Relaxed structures from a DFT study of O at the Σ11 (113)[1-10] symmetric tilt grain boundary in fcc Ir

They can include metastable forms and reference structures, such as a clean host or a free molecule. Learned potentials proposed many of the starting structures, and made any amorphous part.

A periodic cell (154 Ir and 1 O atoms), relaxed in r2SCAN with the first 21 atoms held:
155
Lattice="9.5158 -4.5086 0 0 9.0173 0 0 0 25.7641" pbc="T T T"
Ir 7.477 -2.276 0
Ir 0.68 2.233 0
Ir 3.399 2.233 0
Ir 6.117 2.233 0
Ir 8.836 2.233 0
Ir 2.039 6.741 0
Ir 4.758 6.741 0
Ir 2.039 0.203 1.291
Ir 4.758 0.203 1.291
Ir 7.477 0.203 1.291
Ir 0.68 4.712 1.291
Ir 3.399 4.712 1.291
Ir 6.117 4.712 1.291
Ir 8.836 4.712 1.291
Ir 2.039 0.203 24.473
Ir 4.758 0.203 24.473
Ir 7.477 0.203 24.473
Ir 0.68 4.712 24.473
Ir 3.399 4.712 24.473
Ir 6.117 4.712 24.473
Ir 8.836 4.712 24.473
Ir 6.118 -1.837 2.339
Ir 8.84 -1.836 2.334
Ir 2.042 2.669 2.336
Ir 4.759 2.672 2.335
Ir 7.48 2.672 2.34
Ir 0.683 7.177 2.34
Ir 3.4 7.177 2.34
Ir 0.675 0.621 3.549
Ir 6.125 0.625 3.54
Ir 8.839 0.625 3.55
Ir 4.753 5.135 3.55
Ir 7.469 5.134 3.54
Ir 3.401 0.621 3.55
Ir 2.038 5.134 3.555
Ir 4.758 -1.433 4.686
Ir 7.479 -1.425 4.678
Ir 0.685 3.072 4.688
Ir 3.393 3.074 4.686
Ir 6.114 3.083 4.679
Ir 8.834 3.075 4.686
Ir 2.039 7.578 4.701
Ir 8.809 -3.489 5.816
Ir 4.789 1.02 5.818
Ir 7.477 1.037 5.848
Ir 6.119 5.546 5.848
Ir 2.04 1.014 5.859
Ir 0.676 5.53 5.86
Ir 3.404 5.53 5.861
Ir 3.397 -1.028 7.023
Ir 6.107 -1.024 7.014
Ir 8.804 -0.986 6.993
Ir 2.038 3.459 7.011
Ir 4.788 3.523 6.992
Ir 7.484 3.484 7.014
Ir 0.679 7.987 7.023
Ir 0.461 1.501 8.056
Ir 3.619 1.502 8.056
Ir 7.421 -3.072 8.192
Ir 6.175 1.436 8.192
Ir 8.844 1.433 8.188
Ir 2.041 5.878 8.164
Ir 4.752 5.942 8.188
O 2.04 1.032 9.095
Ir 4.759 -0.626 9.331
Ir 7.477 -0.623 9.339
Ir 0.678 3.872 9.343
Ir 3.404 3.873 9.346
Ir 6.12 3.884 9.337
Ir 8.839 3.882 9.331
Ir 2.041 -0.896 9.389
Ir 6.118 -2.677 10.556
Ir 8.832 -2.672 10.558
Ir 4.759 1.835 10.558
Ir 7.473 1.833 10.556
Ir 0.642 6.31 10.582
Ir 3.434 6.309 10.582
Ir 2.038 1.955 10.834
Ir 0.679 -0.213 11.61
Ir 3.399 -0.214 11.611
Ir 6.113 -0.21 11.607
Ir 8.823 -0.225 11.617
Ir 4.772 4.282 11.617
Ir 7.48 4.299 11.607
Ir 2.038 4.365 11.651
Ir 4.763 -2.237 12.906
Ir 7.472 -2.245 12.913
Ir 6.128 2.263 12.914
Ir 8.835 2.272 12.906
Ir 2.042 6.804 12.916
Ir 0.645 2.291 12.974
Ir 3.439 2.291 12.973
Ir 0.677 -0.195 14.201
Ir 3.405 -0.194 14.2
Ir 6.119 -0.201 14.192
Ir 8.832 -0.198 14.2
Ir 2.042 4.325 14.21
Ir 4.768 4.312 14.199
Ir 7.481 4.307 14.192
Ir 6.118 -2.665 15.25
Ir 8.825 -2.669 15.265
Ir 2.04 1.846 15.259
Ir 4.77 1.839 15.266
Ir 7.477 1.844 15.251
Ir 0.676 6.355 15.252
Ir 3.403 6.355 15.252
Ir 2.04 -0.614 16.457
Ir 4.762 -0.614 16.463
Ir 7.477 -0.613 16.465
Ir 0.679 3.894 16.464
Ir 3.402 3.894 16.464
Ir 6.119 3.896 16.465
Ir 8.835 3.895 16.463
Ir 7.472 -3.068 17.608
Ir 0.677 1.442 17.599
Ir 3.402 1.442 17.598
Ir 6.123 1.442 17.607
Ir 8.835 1.443 17.596
Ir 2.039 5.952 17.596
Ir 4.759 5.952 17.596
Ir 3.399 -1.021 18.763
Ir 6.118 -1.022 18.767
Ir 8.836 -1.022 18.767
Ir 2.04 3.487 18.765
Ir 4.759 3.487 18.767
Ir 7.478 3.487 18.767
Ir 0.681 7.995 18.764
Ir 8.838 -3.482 19.915
Ir 2.041 1.028 19.912
Ir 4.76 1.027 19.915
Ir 7.48 1.027 19.917
Ir 0.682 5.537 19.913
Ir 3.399 5.537 19.913
Ir 6.117 5.536 19.917
Ir 4.76 -1.436 21.082
Ir 7.479 -1.437 21.083
Ir 0.682 3.073 21.081
Ir 3.4 3.073 21.081
Ir 6.12 3.071 21.083
Ir 8.839 3.072 21.082
Ir 2.041 7.582 21.081
Ir 0.68 0.621 22.215
Ir 3.399 0.621 22.215
Ir 6.118 0.62 22.216
Ir 8.837 0.621 22.215
Ir 2.04 5.129 22.215
Ir 4.759 5.129 22.215
Ir 7.477 5.129 22.216
Ir 6.119 -1.839 23.428
Ir 8.839 -1.838 23.428
Ir 2.041 2.67 23.428
Ir 4.759 2.67 23.428
Ir 7.479 2.67 23.429
Ir 0.682 7.179 23.428
Ir 3.401 7.179 23.427

A periodic cell (153 Ir and 1 O atoms), relaxed in r2SCAN with the first 21 atoms held:
154
Lattice="9.5158 -4.5086 0 0 9.0173 0 0 0 25.7641" pbc="T T T"
Ir 7.477 -2.276 0
Ir 0.68 2.233 0
Ir 3.399 2.233 0
Ir 6.117 2.233 0
Ir 8.836 2.233 0
Ir 2.039 6.741 0
Ir 4.758 6.741 0
Ir 2.039 0.203 1.291
Ir 4.758 0.203 1.291
Ir 7.477 0.203 1.291
Ir 0.68 4.712 1.291
Ir 3.399 4.712 1.291
Ir 6.117 4.712 1.291
Ir 8.836 4.712 1.291
Ir 2.039 0.203 24.473
Ir 4.758 0.203 24.473
Ir 7.477 0.203 24.473
Ir 0.68 4.712 24.473
Ir 3.399 4.712 24.473
Ir 6.117 4.712 24.473
Ir 8.836 4.712 24.473
Ir 6.12 -1.837 2.344
Ir 8.839 -1.839 2.345
Ir 2.042 2.671 2.343
Ir 4.76 2.671 2.345
Ir 7.479 2.671 2.344
Ir 0.682 7.18 2.343
Ir 3.4 7.179 2.343
Ir 0.682 0.623 3.559
Ir 3.397 0.623 3.558
Ir 6.113 0.622 3.558
Ir 8.837 0.62 3.553
Ir 2.04 5.131 3.558
Ir 4.756 5.131 3.557
Ir 7.474 5.13 3.553
Ir 4.757 -1.436 4.696
Ir 7.474 -1.434 4.698
Ir 0.679 3.075 4.696
Ir 3.398 3.072 4.698
Ir 6.117 3.074 4.696
Ir 8.837 3.074 4.698
Ir 2.039 7.581 4.695
Ir 8.834 -3.48 5.859
Ir 2.035 1.029 5.869
Ir 4.763 1.029 5.869
Ir 7.482 1.028 5.859
Ir 0.68 5.538 5.865
Ir 3.399 5.535 5.867
Ir 6.119 5.536 5.865
Ir 3.397 -1.019 7.02
Ir 6.117 -1.016 7.015
Ir 8.836 -1.019 7.014
Ir 2.04 3.491 7.022
Ir 4.755 3.492 7.022
Ir 7.475 3.489 7.014
Ir 0.679 8.003 7.014
Ir 7.478 -3.072 8.184
Ir 0.682 1.444 8.193
Ir 3.399 1.434 8.183
Ir 6.117 1.443 8.193
Ir 8.836 1.437 8.184
Ir 2.041 5.95 8.189
Ir 4.758 5.95 8.191
Ir 2.044 -0.618 9.322
Ir 4.756 -0.616 9.321
Ir 7.468 -0.623 9.331
Ir 0.682 3.897 9.327
Ir 3.401 3.875 9.346
Ir 6.117 3.897 9.327
Ir 8.848 3.886 9.331
Ir 6.127 -2.654 10.53
Ir 8.833 -2.664 10.536
Ir 7.476 1.845 10.538
Ir 1.956 1.901 10.547
Ir 4.838 1.902 10.547
Ir 3.397 6.342 10.531
Ir 0.668 6.363 10.529
Ir 0.677 -0.196 11.602
Ir 6.12 -0.196 11.602
Ir 8.835 -0.198 11.595
Ir 7.478 4.311 11.595
Ir 2.035 4.352 11.61
Ir 4.761 4.352 11.611
Ir 3.399 -0.31 11.651
O 3.398 1.664 11.932
Ir 4.781 -2.232 12.881
Ir 7.482 -2.236 12.889
Ir 0.644 2.304 12.902
Ir 6.16 2.303 12.902
Ir 8.837 2.273 12.889
Ir 2.021 6.785 12.881
Ir 2.058 4.288 14.15
Ir 4.745 4.289 14.149
Ir 0.705 -0.175 14.179
Ir 3.401 -0.223 14.213
Ir 6.098 -0.174 14.179
Ir 8.833 -0.202 14.177
Ir 7.487 4.307 14.177
Ir 6.114 -2.667 15.225
Ir 8.843 -2.662 15.233
Ir 2.054 1.847 15.2
Ir 4.744 1.846 15.199
Ir 7.471 1.847 15.233
Ir 0.685 6.349 15.224
Ir 3.399 6.322 15.231
Ir 2.043 -0.618 16.447
Ir 4.758 -0.619 16.446
Ir 7.468 -0.629 16.433
Ir 0.685 3.893 16.43
Ir 3.401 3.877 16.41
Ir 6.115 3.892 16.43
Ir 8.848 3.879 16.432
Ir 7.477 -3.076 17.578
Ir 0.679 1.439 17.576
Ir 3.399 1.436 17.577
Ir 6.118 1.44 17.577
Ir 8.837 1.433 17.578
Ir 2.039 5.942 17.578
Ir 4.759 5.941 17.577
Ir 3.399 -1.027 18.75
Ir 8.835 -1.027 18.743
Ir 2.04 3.482 18.741
Ir 4.759 3.482 18.741
Ir 7.48 3.482 18.744
Ir 6.116 -1.028 18.755
Ir 0.683 7.989 18.754
Ir 8.844 -3.484 19.888
Ir 2.042 1.023 19.9
Ir 4.758 1.024 19.899
Ir 7.471 1.024 19.888
Ir 0.681 5.532 19.898
Ir 3.4 5.53 19.897
Ir 6.12 5.531 19.897
Ir 4.761 -1.44 21.072
Ir 7.481 -1.439 21.068
Ir 0.683 3.071 21.067
Ir 3.401 3.068 21.067
Ir 6.118 3.071 21.067
Ir 8.837 3.07 21.068
Ir 2.041 7.577 21.072
Ir 0.68 0.618 22.206
Ir 3.399 0.618 22.208
Ir 6.119 0.619 22.206
Ir 8.835 0.619 22.204
Ir 2.04 5.126 22.206
Ir 4.759 5.126 22.206
Ir 7.479 5.127 22.205
Ir 6.12 -1.839 23.42
Ir 8.838 -1.838 23.419
Ir 2.041 2.67 23.421
Ir 4.76 2.67 23.421
Ir 7.478 2.67 23.418
Ir 0.68 7.178 23.421
Ir 3.401 7.177 23.422

A periodic cell (153 Ir and 1 O atoms), relaxed in r2SCAN with the first 21 atoms held:
154
Lattice="9.5158 -4.5086 0 0 9.0173 0 0 0 25.7641" pbc="T T T"
Ir 7.477 -2.276 0
Ir 0.68 2.233 0
Ir 3.399 2.233 0
Ir 6.117 2.233 0
Ir 8.836 2.233 0
Ir 2.039 6.741 0
Ir 4.758 6.741 0
Ir 2.039 0.203 1.291
Ir 4.758 0.203 1.291
Ir 7.477 0.203 1.291
Ir 0.68 4.712 1.291
Ir 3.399 4.712 1.291
Ir 6.117 4.712 1.291
Ir 8.836 4.712 1.291
Ir 2.039 0.203 24.473
Ir 4.758 0.203 24.473
Ir 7.477 0.203 24.473
Ir 0.68 4.712 24.473
Ir 3.399 4.712 24.473
Ir 6.117 4.712 24.473
Ir 8.836 4.712 24.473
Ir 6.122 -1.839 2.343
Ir 2.042 2.67 2.338
Ir 4.76 2.67 2.339
Ir 0.684 7.178 2.337
Ir 3.402 7.179 2.344
Ir 8.847 -1.837 2.356
Ir 7.476 2.671 2.354
Ir 0.682 0.623 3.551
Ir 3.396 0.619 3.557
Ir 6.115 0.62 3.55
Ir 8.836 0.623 3.558
Ir 2.039 5.13 3.558
Ir 4.757 5.129 3.559
Ir 7.479 5.131 3.556
Ir 4.759 -1.436 4.689
Ir 7.48 -1.433 4.693
Ir 0.685 3.08 4.701
Ir 3.396 3.077 4.69
Ir 6.122 3.075 4.687
Ir 8.841 3.076 4.694
Ir 2.038 7.582 4.693
Ir 8.854 -3.485 5.867
Ir 2.046 1.037 5.862
Ir 4.754 1.034 5.857
Ir 7.482 1.018 5.865
Ir 0.692 5.54 5.868
Ir 3.398 5.539 5.892
Ir 6.122 5.54 5.863
Ir 3.398 -1.027 7.017
Ir 6.122 -1.017 7.004
Ir 8.849 -1.012 7.015
Ir 2.064 3.494 7.049
Ir 4.752 3.485 6.988
Ir 7.487 3.486 6.997
Ir 0.691 7.998 7.017
Ir 7.49 -3.047 8.18
Ir 3.387 1.44 8.169
Ir 8.845 1.441 8.184
Ir 0.702 1.472 8.188
Ir 6.104 1.455 8.17
Ir 2.067 5.922 8.207
Ir 4.748 5.964 8.173
Ir 6.181 3.952 9.207
Ir 2.046 -0.609 9.317
Ir 4.768 -0.62 9.311
Ir 7.481 -0.604 9.316
Ir 0.714 3.899 9.327
Ir 8.84 3.902 9.317
O 4.39 3.592 9.949
Ir 6.096 -2.661 10.528
Ir 8.828 -2.655 10.538
Ir 4.705 1.728 10.515
Ir 7.467 1.848 10.532
Ir 2.014 1.856 10.538
Ir 0.687 6.34 10.52
Ir 3.37 6.369 10.529
Ir 0.67 -0.199 11.585
Ir 3.386 -0.196 11.605
Ir 6.112 -0.193 11.596
Ir 8.824 -0.19 11.592
Ir 2.043 4.324 11.578
Ir 7.46 4.311 11.584
Ir 4.683 4.46 11.721
Ir 4.757 -2.195 12.875
Ir 7.48 -2.24 12.88
Ir 0.663 2.287 12.877
Ir 3.378 2.283 12.857
Ir 6.119 2.287 12.87
Ir 8.834 2.293 12.862
Ir 2.025 6.793 12.885
Ir 0.672 -0.207 14.173
Ir 3.39 -0.214 14.181
Ir 6.12 -0.21 14.174
Ir 8.833 -0.208 14.172
Ir 2.031 4.295 14.172
Ir 4.751 4.269 14.214
Ir 7.47 4.3 14.171
Ir 6.113 -2.673 15.226
Ir 8.83 -2.673 15.225
Ir 2.029 1.836 15.222
Ir 4.754 1.831 15.221
Ir 7.474 1.837 15.223
Ir 0.673 6.345 15.226
Ir 3.392 6.342 15.221
Ir 2.032 -0.622 16.441
Ir 4.753 -0.622 16.436
Ir 7.471 -0.62 16.441
Ir 0.672 3.888 16.442
Ir 3.383 3.889 16.442
Ir 6.116 3.888 16.443
Ir 8.83 3.888 16.441
Ir 7.471 -3.075 17.576
Ir 0.675 1.435 17.575
Ir 3.392 1.435 17.579
Ir 6.112 1.435 17.577
Ir 8.828 1.436 17.574
Ir 2.031 5.942 17.578
Ir 4.751 5.942 17.578
Ir 3.394 -1.028 18.748
Ir 6.112 -1.028 18.747
Ir 8.831 -1.028 18.749
Ir 4.752 3.481 18.747
Ir 0.676 7.989 18.749
Ir 2.032 3.479 18.753
Ir 7.474 3.48 18.754
Ir 8.833 -3.484 19.898
Ir 2.037 1.023 19.899
Ir 4.755 1.024 19.897
Ir 7.474 1.024 19.897
Ir 0.677 5.533 19.899
Ir 3.395 5.532 19.898
Ir 6.115 5.532 19.898
Ir 4.758 -1.44 21.069
Ir 7.476 -1.439 21.07
Ir 0.677 3.069 21.072
Ir 3.397 3.069 21.071
Ir 6.117 3.069 21.071
Ir 8.837 3.069 21.072
Ir 2.038 7.578 21.07
Ir 0.678 0.618 22.207
Ir 3.398 0.618 22.207
Ir 6.117 0.618 22.206
Ir 8.835 0.618 22.206
Ir 2.039 5.126 22.208
Ir 4.757 5.127 22.207
Ir 7.476 5.126 22.207
Ir 6.117 -1.839 23.42
Ir 8.837 -1.839 23.422
Ir 2.04 2.669 23.422
Ir 4.76 2.67 23.422
Ir 7.477 2.669 23.424
Ir 0.682 7.179 23.419
Ir 3.399 7.178 23.422

A periodic cell (153 Ir and 1 O atoms), relaxed in r2SCAN with the first 21 atoms held:
154
Lattice="9.5158 -4.5086 0 0 9.0173 0 0 0 25.7641" pbc="T T T"
Ir 7.477 -2.276 0
Ir 0.68 2.233 0
Ir 3.399 2.233 0
Ir 6.117 2.233 0
Ir 8.836 2.233 0
Ir 2.039 6.741 0
Ir 4.758 6.741 0
Ir 2.039 0.203 1.291
Ir 4.758 0.203 1.291
Ir 7.477 0.203 1.291
Ir 0.68 4.712 1.291
Ir 3.399 4.712 1.291
Ir 6.117 4.712 1.291
Ir 8.836 4.712 1.291
Ir 2.039 0.203 24.473
Ir 4.758 0.203 24.473
Ir 7.477 0.203 24.473
Ir 0.68 4.712 24.473
Ir 3.399 4.712 24.473
Ir 6.117 4.712 24.473
Ir 8.836 4.712 24.473
Ir 6.121 -1.839 2.346
Ir 8.838 -1.84 2.343
Ir 2.041 2.668 2.343
Ir 4.761 2.669 2.343
Ir 7.477 2.669 2.346
Ir 0.681 7.178 2.34
Ir 3.402 7.177 2.341
Ir 0.679 0.618 3.556
Ir 3.397 0.618 3.556
Ir 6.115 0.619 3.555
Ir 8.835 0.619 3.558
Ir 2.039 5.129 3.558
Ir 4.758 5.127 3.558
Ir 7.478 5.127 3.554
Ir 4.756 -1.439 4.692
Ir 7.483 -1.438 4.707
Ir 0.681 3.068 4.693
Ir 3.395 3.068 4.692
Ir 6.109 3.071 4.708
Ir 8.836 3.069 4.692
Ir 2.039 7.578 4.695
Ir 8.839 -3.488 5.863
Ir 2.04 1.022 5.868
Ir 4.757 1.019 5.863
Ir 7.477 1.023 5.864
Ir 0.681 5.528 5.863
Ir 3.399 5.527 5.864
Ir 6.12 5.532 5.864
Ir 3.394 -1.033 7.015
Ir 6.111 -1.022 7.011
Ir 8.834 -1.029 7.017
Ir 2.037 3.477 7.027
Ir 4.758 3.479 7.016
Ir 7.48 3.487 7.01
Ir 0.682 7.984 7.015
Ir 7.48 -3.072 8.182
Ir 0.682 1.433 8.19
Ir 3.398 1.434 8.191
Ir 6.117 1.437 8.183
Ir 8.833 1.431 8.178
Ir 2.04 5.938 8.202
Ir 4.763 5.939 8.178
Ir 2.041 -0.615 9.341
Ir 4.752 -0.628 9.323
Ir 7.475 -0.62 9.319
Ir 0.688 3.87 9.328
Ir 3.393 3.871 9.327
Ir 6.123 3.888 9.319
Ir 8.844 3.881 9.324
Ir 6.135 -2.67 10.541
Ir 8.857 -2.657 10.541
Ir 7.457 1.838 10.541
Ir 4.733 1.852 10.54
Ir 0.578 6.315 10.486
Ir 3.499 6.314 10.482
Ir 2.038 1.873 10.553
Ir 0.676 -0.193 11.594
Ir 3.4 -0.194 11.595
Ir 6.108 -0.198 11.59
Ir 8.815 -0.23 11.583
Ir 4.779 4.28 11.584
Ir 7.485 4.31 11.59
O 2.04 5.468 11.575
Ir 4.753 -2.242 12.884
Ir 7.484 -2.238 12.881
Ir 0.685 2.301 12.869
Ir 3.397 2.302 12.869
Ir 6.113 2.27 12.88
Ir 8.844 2.267 12.886
Ir 2.039 6.85 13.023
Ir 2.039 4.295 14.136
Ir 0.673 -0.207 14.186
Ir 3.408 -0.207 14.186
Ir 6.112 -0.205 14.174
Ir 8.855 -0.205 14.15
Ir 4.742 4.303 14.15
Ir 7.484 4.304 14.174
Ir 6.121 -2.673 15.22
Ir 8.829 -2.66 15.226
Ir 2.038 1.85 15.184
Ir 4.764 1.848 15.226
Ir 7.473 1.835 15.22
Ir 0.67 6.348 15.247
Ir 3.408 6.348 15.247
Ir 2.04 -0.614 16.45
Ir 4.763 -0.614 16.444
Ir 7.475 -0.61 16.434
Ir 0.684 3.89 16.43
Ir 3.396 3.891 16.429
Ir 6.12 3.898 16.435
Ir 8.833 3.895 16.445
Ir 7.477 -3.068 17.574
Ir 0.682 1.439 17.573
Ir 3.395 1.439 17.573
Ir 6.117 1.44 17.574
Ir 8.836 1.438 17.577
Ir 2.039 5.947 17.582
Ir 4.758 5.947 17.576
Ir 3.399 -1.023 18.75
Ir 6.119 -1.025 18.749
Ir 8.842 -1.022 18.732
Ir 2.039 3.484 18.743
Ir 4.752 3.487 18.732
Ir 7.475 3.484 18.748
Ir 0.679 7.995 18.75
Ir 8.837 -3.48 19.896
Ir 2.041 1.028 19.899
Ir 4.759 1.028 19.897
Ir 7.476 1.026 19.899
Ir 0.68 5.537 19.899
Ir 3.4 5.536 19.899
Ir 6.12 5.534 19.899
Ir 4.76 -1.437 21.069
Ir 7.479 -1.436 21.067
Ir 0.681 3.072 21.067
Ir 3.401 3.072 21.067
Ir 6.118 3.072 21.067
Ir 8.836 3.071 21.069
Ir 2.041 7.58 21.072
Ir 0.68 0.62 22.206
Ir 3.399 0.62 22.207
Ir 6.116 0.62 22.206
Ir 8.836 0.619 22.206
Ir 2.04 5.128 22.206
Ir 4.759 5.128 22.206
Ir 7.479 5.129 22.206
Ir 6.12 -1.839 23.424
Ir 8.838 -1.837 23.42
Ir 2.041 2.671 23.42
Ir 4.76 2.671 23.42
Ir 7.478 2.67 23.424
Ir 0.681 7.178 23.421
Ir 3.401 7.178 23.422

A slab (154 Ir and 1 O atoms), relaxed in r2SCAN with the first 21 atoms held:
155
Lattice="9.5158 -4.5086 0 0 9.0173 0 0 0 37.1" pbc="T T F"
Ir 2.036 0.199 17.839
Ir 4.755 0.199 17.839
Ir 7.474 0.199 17.839
Ir 0.677 4.708 17.839
Ir 3.396 4.707 17.839
Ir 6.114 4.707 17.839
Ir 8.833 4.707 17.839
Ir 7.474 -2.278 19.133
Ir 0.677 2.231 19.133
Ir 3.396 2.231 19.133
Ir 6.114 2.231 19.133
Ir 8.833 2.231 19.133
Ir 2.036 6.739 19.133
Ir 4.755 6.739 19.133
Ir 2.036 0.206 20.416
Ir 4.755 0.206 20.416
Ir 7.474 0.206 20.416
Ir 0.677 4.715 20.416
Ir 3.396 4.715 20.416
Ir 6.114 4.715 20.416
Ir 8.833 4.715 20.416
O 2.037 2.143 5.115
Ir 0.606 2.286 6.363
Ir 3.466 2.289 6.364
Ir 4.76 -2.21 6.481
Ir 7.477 -2.202 6.491
Ir 6.112 2.306 6.492
Ir 8.828 2.299 6.481
Ir 2.036 6.818 6.471
Ir 0.663 -0.196 7.445
Ir 3.407 -0.195 7.444
Ir 6.111 -0.19 7.399
Ir 8.835 -0.201 7.416
Ir 4.751 4.308 7.414
Ir 7.473 4.319 7.401
Ir 2.037 4.343 7.489
Ir 8.844 -2.688 8.642
Ir 4.743 1.82 8.641
Ir 0.678 6.332 8.65
Ir 6.112 -2.701 8.661
Ir 2.035 1.825 8.656
Ir 7.476 1.807 8.66
Ir 3.395 6.333 8.65
Ir 2.037 -0.613 9.794
Ir 4.766 -0.611 9.801
Ir 7.472 -0.623 9.801
Ir 0.672 3.892 9.792
Ir 3.401 3.891 9.793
Ir 6.117 3.885 9.801
Ir 8.824 3.898 9.8
Ir 0.673 1.434 10.931
Ir 3.397 1.434 10.93
Ir 8.834 1.431 10.944
Ir 2.035 5.94 10.943
Ir 4.752 5.94 10.944
Ir 7.462 -3.079 10.958
Ir 6.123 1.431 10.958
Ir 3.393 -1.025 12.096
Ir 6.112 -1.027 12.101
Ir 8.831 -1.028 12.101
Ir 2.035 3.483 12.098
Ir 4.755 3.481 12.101
Ir 7.475 3.481 12.102
Ir 0.677 7.993 12.097
Ir 8.84 -3.482 13.27
Ir 2.036 1.025 13.274
Ir 4.748 1.027 13.27
Ir 7.474 1.023 13.274
Ir 0.678 5.535 13.275
Ir 3.395 5.535 13.275
Ir 6.115 5.532 13.275
Ir 4.755 -1.438 14.427
Ir 7.472 -1.44 14.43
Ir 0.677 3.07 14.426
Ir 3.394 3.07 14.426
Ir 6.114 3.069 14.431
Ir 8.832 3.071 14.428
Ir 2.036 7.58 14.425
Ir 0.676 0.617 15.576
Ir 3.394 0.617 15.577
Ir 6.114 0.617 15.578
Ir 8.831 0.618 15.574
Ir 2.035 5.127 15.578
Ir 4.756 5.127 15.575
Ir 7.473 5.126 15.578
Ir 6.116 -1.841 16.788
Ir 8.835 -1.841 16.788
Ir 2.037 2.668 16.788
Ir 4.756 2.667 16.788
Ir 7.475 2.668 16.788
Ir 0.678 7.176 16.787
Ir 3.397 7.176 16.787
Ir 6.114 -1.836 21.468
Ir 8.833 -1.836 21.468
Ir 2.036 2.673 21.468
Ir 4.755 2.672 21.468
Ir 7.474 2.672 21.468
Ir 0.677 7.181 21.468
Ir 3.395 7.181 21.468
Ir 0.677 0.624 22.69
Ir 3.396 0.624 22.69
Ir 6.114 0.623 22.69
Ir 8.833 0.623 22.69
Ir 2.036 5.132 22.69
Ir 4.755 5.132 22.69
Ir 7.474 5.132 22.69
Ir 4.755 -1.432 23.815
Ir 7.474 -1.432 23.815
Ir 0.677 3.077 23.815
Ir 3.396 3.077 23.815
Ir 6.115 3.077 23.815
Ir 8.833 3.077 23.815
Ir 2.036 7.586 23.815
Ir 8.833 -3.479 25.004
Ir 2.036 1.029 25.004
Ir 4.755 1.029 25.004
Ir 7.474 1.029 25.004
Ir 0.677 5.538 25.004
Ir 3.396 5.538 25.004
Ir 6.114 5.538 25.004
Ir 3.394 -1.021 26.15
Ir 6.113 -1.021 26.15
Ir 8.832 -1.021 26.15
Ir 2.035 3.488 26.15
Ir 4.754 3.488 26.15
Ir 7.473 3.488 26.15
Ir 0.676 7.996 26.15
Ir 7.474 -3.068 27.311
Ir 0.677 1.441 27.311
Ir 3.396 1.441 27.311
Ir 6.115 1.441 27.311
Ir 8.834 1.441 27.311
Ir 2.036 5.949 27.311
Ir 4.755 5.949 27.311
Ir 2.036 -0.639 28.426
Ir 4.755 -0.639 28.426
Ir 7.474 -0.639 28.426
Ir 0.677 3.87 28.426
Ir 3.396 3.87 28.426
Ir 6.115 3.87 28.426
Ir 8.834 3.87 28.426
Ir 6.112 -2.629 29.715
Ir 8.831 -2.629 29.715
Ir 2.034 1.879 29.715
Ir 4.753 1.879 29.715
Ir 7.472 1.879 29.715
Ir 0.675 6.388 29.715
Ir 3.394 6.388 29.715
Ir 0.677 -0.145 30.602
Ir 3.396 -0.145 30.602
Ir 6.115 -0.145 30.602
Ir 8.833 -0.145 30.602
Ir 2.036 4.364 30.602
Ir 4.755 4.364 30.602
Ir 7.474 4.364 30.602
